Relaxed structures from a DFT study of the aqueous equilibrium [Ce(H2O)8]³⁺ + Br⁻ ⇌ [CeBr(H2O)8]²⁺

They can include metastable forms and fragments. Learned potentials proposed many of the starting structures.

A dissolved species (1 Br, 1 Ce, 16 H and 8 O atoms, charge +2, doublet), relaxed in B3LYP-D4 in a continuum of water:
26
pbc="F F F"
Ce -0.114 -0.138 0.125
Br -2.458 -2.189 0.325
O -2.202 0.917 -1.044
O -1.669 0.703 2.02
O 0.365 -1.431 2.345
O 1.537 0.784 -1.659
O 1.635 -2.012 -0.191
O -0.452 -1.378 -2.16
O 1.975 0.775 1.384
O -0.082 2.476 0.219
H -2.034 1.172 -1.966
H -2.909 0.251 -1.091
H -2.487 0.188 2.117
H -1.953 1.62 1.878
H -0.295 -1.267 3.037
H 0.401 -2.397 2.253
H 1.302 1.648 -2.033
H 1.721 0.213 -2.421
H 2.458 -1.932 0.316
H 1.907 -2.177 -1.108
H -1.258 -1.918 -2.078
H -0.624 -0.772 -2.898
H 2.761 0.923 0.834
H 2.249 0.134 2.06
H -0.572 2.929 -0.486
H 0.8 2.879 0.221

A dissolved species (1 Br, 1 Ce, 16 H and 8 O atoms, charge +2, doublet), relaxed in B3LYP-D4 in a continuum of water:
26
pbc="F F F"
Ce 0.141 0.161 0.083
Br 0.213 1.613 2.944
O 2.566 0.731 0.806
O 0.411 2.704 -0.187
O 1.749 -1.896 -0.231
O -2.253 0.523 1.042
O -1.19 -1.771 -0.995
O -1.469 1.127 -1.753
O 1.441 0.326 -2.16
O -0.065 -1.567 2.017
H 2.578 1.053 1.724
H 3.118 -0.068 0.799
H -0.3 3.096 -0.721
H 0.374 3.156 0.674
H 1.545 -2.596 0.41
H 1.713 -2.325 -1.1
H -2.173 0.847 1.957
H -2.798 -0.279 1.097
H -2.136 -1.619 -1.15
H -1.13 -2.648 -0.584
H -2.389 1.158 -1.446
H -1.493 0.636 -2.59
H 1.371 1.196 -2.586
H 1.195 -0.313 -2.848
H -0.833 -2.157 1.942
H -0.186 -1.091 2.857

A dissolved species (1 Br, 1 Ce, 14 H and 7 O atoms, charge +2, doublet), relaxed in B3LYP-D4 in a continuum of water:
23
pbc="F F F"
Ce -0.148 0.222 -0.283
Br -0.847 2.851 -1.602
O -1.043 -1.664 1.223
O 1.32 0.106 -2.399
O -2.691 0.533 -0.017
O 1.84 1.816 0.147
O 1.831 -1.296 0.316
O -0.393 1.209 2.081
O -1.229 -1.391 -1.931
H 2.722 -0.934 0.183
H 2.279 1.754 1.011
H 1.73 -0.758 -2.563
H 0.421 1.419 2.565
H -3.01 1.443 -0.136
H -0.789 -1.604 2.158
H -0.676 -2.032 -2.405
H -2.007 -1.886 -1.628
H -3.071 0.228 0.823
H -0.967 0.75 2.715
H 2.05 0.745 -2.423
H -0.809 -2.565 0.95
H 1.842 -1.704 1.197
H 1.642 2.758 0.02

A dissolved species (1 Br, 1 Ce, 12 H and 6 O atoms, charge +2, doublet), relaxed in B3LYP-D4 in a continuum of water:
20
pbc="F F F"
Ce -0.422 -0.089 -0.365
Br -2.822 -0.432 -2.046
O 1.281 -0.083 -2.238
O 0.612 -2.398 -0.436
O 1.484 0.214 1.298
O -0.331 2.272 -1.333
O -1.751 -1.501 1.315
O -1.403 1.464 1.409
H -1.62 1.079 2.274
H 0.533 -2.965 0.348
H -0.995 2.901 -1.006
H -1.344 -1.596 2.192
H 2.361 -0.143 1.085
H 2.054 -0.67 -2.199
H 1.642 1.097 1.67
H 1.609 0.767 -2.572
H 1.51 -2.538 -0.778
H -0.934 2.292 1.6
H -1.985 -2.403 1.041
H 0.521 2.732 -1.259

A dissolved species (1 Br, 1 Ce, 14 H and 7 O atoms, charge +2, doublet), relaxed in B3LYP-D4 in a continuum of water:
23
pbc="F F F"
Ce -0.065 -0.091 -0.206
Br -0.233 -1.033 -3.064
O 0.627 1.941 -1.659
O -1.848 1.685 0.275
O 2.447 -0.391 -0.521
O 1.019 1.675 1.341
O -0.312 -0.826 2.236
O -2.397 -1.162 -0.236
O 0.409 -2.64 -0.094
H -2.55 1.818 -0.382
H -2.446 -2.101 -0.477
H 1.166 -2.907 0.452
H 2.762 -1.132 -1.064
H 1.597 2.307 0.883
H -0.63 -0.167 2.875
H 0.131 2.754 -1.469
H -2.887 -1.086 0.599
H 1.57 1.29 2.042
H 0.512 1.786 -2.611
H -0.853 -1.617 2.389
H 2.937 0.387 -0.833
H -1.512 2.572 0.483
H 0.555 -3.058 -0.959

A dissolved species (1 Br, 1 Ce, 12 H and 6 O atoms, charge +2, doublet), relaxed in B3LYP-D4 in a continuum of water:
20
pbc="F F F"
Ce -0.257 -0.318 -0.231
Br -1.526 -2.328 -2.014
O -0.241 0.788 -2.509
O 1.629 -1.99 -0.36
O -2.139 -1.192 1.226
O -1.456 1.872 0.249
O 0.454 -0.064 2.214
O 1.848 1.148 -0.228
H 0.477 1.403 -2.73
H -0.428 0.286 -3.319
H 1.47 -2.948 -0.372
H 2.381 -1.855 0.24
H -2.993 -1.436 0.835
H -2.348 -0.693 2.032
H -1.178 2.656 -0.252
H -1.499 2.156 1.177
H 1.383 0.177 2.362
H 0.283 -0.816 2.805
H 1.699 2.102 -0.134
H 2.442 1.053 -0.99

A dissolved species with 12 outer waters (1 Br, 1 Ce, 40 H and 20 O atoms, charge +2, doublet), relaxed in B3LYP-D4 in a continuum of water:
62
pbc="F F F"
Ce -0.656 -0.889 0.229
Br -3.139 -3.032 0.364
O -2.891 0.056 -0.913
O -2.22 -0.129 2.119
O -0.586 -2.509 2.349
O 1.162 -0.17 -1.452
O 1.013 -2.812 0.034
O -1.098 -2.131 -2.09
O 1.199 -0.133 1.807
O -0.576 1.672 0.166
H -2.66 0.135 -1.873
H -3.544 -0.661 -0.848
H -3.029 -0.656 2.214
H -2.475 0.811 2.326
H -0.853 -1.983 3.121
H -1.35 -3.091 2.176
H 0.891 0.455 -2.166
H 1.637 -0.921 -1.885
H 1.62 -2.795 0.81
H 1.59 -2.771 -0.761
H -1.912 -2.631 -1.894
H -1.374 -1.394 -2.688
H 1.831 0.466 1.35
H 1.734 -0.92 2.069
H -1.445 2.116 0.035
H 0.068 2.189 -0.375
O 2.388 -2.419 -2.331
H 1.848 -2.935 -2.983
H 3.32 -2.551 -2.557
O -0.083 3.05 2.512
H 0.546 2.649 3.131
H -0.139 2.426 1.749
O 1.245 3.313 -1.099
H 1.069 4.059 -0.473
H 1.987 2.806 -0.702
O 0.645 5.157 0.849
H 1.395 5.67 1.187
H 0.447 4.493 1.551
O 1.8 -4.034 4.377
H 1.124 -3.6 4.922
H 2.507 -4.263 5.001
O 2.813 1.355 0.082
H 2.364 0.745 -0.554
H 3.76 1.165 0.013
O 2.578 -2.465 2.278
H 2.337 -3.021 3.061
H 3.545 -2.471 2.229
O -2.839 2.44 2.672
H -3.062 2.677 1.746
H -1.92 2.763 2.787
O 0.363 1.792 -3.202
H 0.899 1.958 -3.993
H 0.608 2.493 -2.554
O -1.832 0.16 -3.397
H -2.293 0.258 -4.243
H -1.095 0.817 -3.396
O -3.162 2.622 -0.075
H -3.321 1.719 -0.438
H -3.452 3.249 -0.755
O 0.492 -3.711 -3.743
H 0.335 -3.449 -4.663
H -0.154 -3.189 -3.212

A dissolved species with 12 outer waters (1 Br, 1 Ce, 40 H and 20 O atoms, charge +2, doublet), relaxed in B3LYP-D4 in a continuum of water:
62
pbc="F F F"
Ce -0.861 -0.19 -0.11
Br -3.5 -2.062 -0.261
O -2.753 0.868 -1.692
O -2.81 0.855 1.388
O -1.216 -1.592 2.12
O 1.192 0.364 -1.553
O 0.655 -2.253 -0.068
O -1.019 -1.515 -2.458
O 0.861 0.451 1.66
O -0.63 2.338 -0.07
H -2.35 0.921 -2.595
H -3.448 0.191 -1.749
H -3.552 0.231 1.305
H -3.132 1.696 0.986
H -1.487 -0.994 2.871
H -1.976 -2.177 1.962
H 1.095 0.987 -2.311
H 1.688 -0.424 -1.884
H 1.1 -2.334 0.806
H 1.37 -2.249 -0.744
H -1.895 -1.938 -2.406
H -1.118 -0.784 -3.115
H 1.606 0.977 1.284
H 1.26 -0.349 2.066
H -1.467 2.839 -0.112
H 0.062 2.9 -0.491
O 2.432 -1.971 -2.16
H 3.381 -2.143 -2.237
H 1.978 -2.48 -2.879
O 1.448 -2.118 2.549
H 1.899 -2.703 3.201
H 0.484 -2.188 2.705
O 5.429 1.316 0.469
H 5.615 0.428 0.814
H 5.93 1.363 -0.361
O 2.732 1.836 0.182
H 2.356 1.242 -0.509
H 3.692 1.623 0.249
O -1.305 0.776 -3.967
H -0.548 1.401 -3.866
H -1.635 0.882 -4.871
O -1.929 0.239 3.953
H -2.68 -0.051 4.52
H -2.337 0.703 3.193
O 0.729 -3.128 -3.904
H 0.024 -2.649 -3.409
H 0.56 -4.068 -3.74
O -3.32 3.034 -0.176
H -4.025 3.684 -0.308
H -3.352 2.401 -0.929
O 1.427 3.783 -1.181
H 1.553 4.718 -0.961
H 2.087 3.269 -0.653
O 2.706 -3.757 4.375
H 3.475 -3.342 4.799
H 3.058 -4.569 3.977
O -3.982 -0.657 5.603
H -4.447 -1.419 5.221
H -4.68 0 5.753
O 0.891 2.341 -3.439
H 1.086 3.013 -2.742
H 1.593 2.429 -4.101
